Relaxed surfaces of Y2ScSeO4H (R-3m)

Miller indices refer to the conventional cell with roughly a = 3.7 Å, c = 63.5 Å. A slab's termination, or an adsorbate's site, needn't be the most stable one. Unless it was free, the lattice is the bulk crystal's, which may come from another functional.

A (0001) slab (2 H, 8 O, 2 Sc, 2 Se and 4 Y atoms), relaxed in r2SCAN+rVV10:
18
Lattice="3.6993 0 0 -1.8496 3.2037 0 0 0 35.9143" pbc="T T F"
H 0 0 7.663
O 0 0 8.624
Sc 0 2.136 9.772
O 1.85 1.068 10.251
O 0 2.136 11.871
Y 1.85 1.068 12.485
Se 0 0 14.49
Y 0 2.136 16.495
O 1.85 1.068 17.095
O 0 2.136 18.819
Y 1.85 1.068 19.42
Se 0 0 21.424
Y 0 2.136 23.429
O 1.85 1.068 24.043
O 0 2.136 25.663
Sc 1.85 1.068 26.142
O 0 0 27.29
H 0 0 28.251

A (0001) slab (4 H, 16 O, 4 Sc, 4 Se and 8 Y atoms), relaxed in r2SCAN+rVV10 with the first 20 atoms held:
36
Lattice="3.6993 0 0 -1.8496 3.2037 0 0 0 56.8611" pbc="T T F"
O 1.85 1.068 17.093
O 0 2.136 18.821
Y 1.85 1.068 19.423
Se 0 0 21.431
Y 0 2.136 23.44
O 1.85 1.068 24.054
O 0 2.136 25.676
Sc 1.85 1.068 26.151
O 0 0 27.298
H 0 0 28.264
H 0 2.136 28.597
O 0 2.136 29.563
Sc 1.85 1.068 30.71
O 0 0 31.185
O 1.85 1.068 32.807
Y 0 0 33.421
Se 0 2.136 35.43
Y 1.85 1.068 37.438
O 0 0 38.04
O 1.85 1.068 39.768
H 0 0 7.663
O 0 0 8.624
Sc 0 2.136 9.772
O 1.85 1.068 10.251
O 0 2.136 11.871
Y 1.85 1.068 12.485
Se 0 0 14.49
Y 0 2.136 16.495
Y 0 0 40.366
Se 0 2.136 42.371
Y 1.85 1.068 44.376
O 0 0 44.99
O 1.85 1.068 46.61
Sc 0 0 47.089
O 0 2.136 48.237
H 0 2.136 49.198
